Relaxed surfaces of TiCl2F2 (I41/a)

Miller indices refer to the conventional cell with roughly a = 10.8 Å, c = 15.8 Å. A slab's termination, or an adsorbate's site, needn't be the most stable one. Unless it was free, the lattice is the bulk crystal's, which may come from another functional.

A (001) slab (48 Cl, 48 F and 24 Ti atoms), relaxed in r2SCAN:
120
Lattice="10.6726 0 0 0 10.6726 0 0 0 40.859" pbc="T T F"
Cl 4.579 1.764 7.415
Cl 6.094 8.909 7.415
F 6.104 4.135 8.437
F 4.568 6.538 8.437
Cl 7.761 1.43 8.704
Cl 2.912 9.243 8.704
Ti 5.899 2.5 8.996
Ti 4.774 8.173 8.996
F 4.801 1.669 10.353
F 5.871 9.003 10.353
F 6.393 3.323 10.837
F 4.279 7.349 10.837
Cl 1.725 0.863 11.253
Cl 8.948 9.809 11.253
Cl 3.576 4.088 11.708
Cl 7.097 6.584 11.708
Ti 5.169 2.65 12.131
Ti 5.504 8.023 12.131
F 6.55 1.073 12.193
F 4.123 9.6 12.193
Ti 8.029 0.175 12.937
Cl 9.271 1.966 12.943
Cl 1.402 8.706 12.943
Ti 2.643 10.498 12.937
F 4.065 1.378 12.979
F 6.607 9.295 12.979
Cl 6.119 3.603 13.846
Cl 4.554 7.07 13.846
F 1.731 0.761 14.326
F 8.942 9.911 14.326
F 7.093 0.621 14.747
F 3.579 10.052 14.747
Cl 0.734 3.624 15.212
Cl 9.938 7.048 15.212
Ti 2.668 0.315 16.139
F 9.439 1.22 16.074
Cl 3.918 2.102 16.122
Cl 6.755 8.571 16.122
F 1.233 9.452 16.074
Ti 8.005 10.357 16.139
F 1.209 1.222 16.929
Ti 10.362 2.667 16.87
Cl 8.587 3.932 16.912
Cl 2.086 6.741 16.912
Ti 0.31 8.006 16.87
F 9.463 9.45 16.929
Cl 7.043 0.748 17.781
Cl 3.629 9.924 17.781
F 0.676 3.576 18.243
F 9.996 7.097 18.243
F 9.941 1.756 18.684
F 0.732 8.917 18.684
Cl 3.61 4.527 19.146
Cl 7.062 6.146 19.146
Cl 2.017 1.38 20.027
F 9.432 4.134 20.009
F 1.241 6.539 20.009
Cl 8.656 9.293 20.027
Ti 0.255 2.664 20.056
Ti 10.418 8.008 20.056
Cl 6.716 3.32 20.832
Ti 8.001 5.081 20.802
Ti 2.672 5.591 20.802
Cl 3.957 7.353 20.832
F 1.203 4.095 20.85
F 9.47 6.577 20.85
Cl 9.863 1.726 21.713
Cl 0.809 8.946 21.713
F 3.581 4.605 22.175
F 7.092 6.068 22.175
F 8.912 4.66 22.616
F 1.76 6.013 22.616
Cl 4.588 1.707 23.078
Cl 6.085 8.966 23.078
Cl 1.404 3.25 23.947
F 6.559 4.127 23.93
F 4.114 6.545 23.93
Cl 9.268 7.422 23.947
Ti 2.67 5.026 23.989
Ti 8.003 5.647 23.989
Cl 7.438 1.418 24.737
Ti 5.651 2.668 24.72
Ti 5.021 8.004 24.72
Cl 3.235 9.254 24.737
F 4.116 4.103 24.785
F 6.557 6.569 24.785
Cl 8.961 4.602 25.647
Cl 1.712 6.07 25.647
F 4.716 1.757 26.112
F 5.957 8.916 26.112
F 6.098 3.606 26.533
F 4.575 7.067 26.533
Cl 1.733 0.782 27.013
Cl 8.939 9.89 27.013
F 6.714 1.271 27.88
Ti 5.162 2.693 27.922
Cl 3.37 3.934 27.916
Cl 7.303 6.738 27.916
Ti 5.511 7.98 27.922
F 3.959 9.402 27.88
Ti 7.986 0.168 28.728
F 4.264 1.214 28.666
F 6.409 9.459 28.666
Ti 2.687 10.505 28.728
Cl 9.425 1.76 29.151
Cl 1.248 8.912 29.151
Cl 6.2 3.612 29.605
Cl 4.473 7.061 29.605
F 2.013 1.057 30.022
F 8.659 9.616 30.022
F 7.006 0.535 30.506
F 3.667 10.138 30.506
Ti 2.837 0.563 31.863
Ti 7.836 10.11 31.863
Cl 3.906 2.424 32.155
Cl 6.766 8.248 32.155
F 1.202 0.768 32.422
F 9.471 9.905 32.422
Cl 7.1 0.757 33.444
Cl 3.572 9.915 33.444
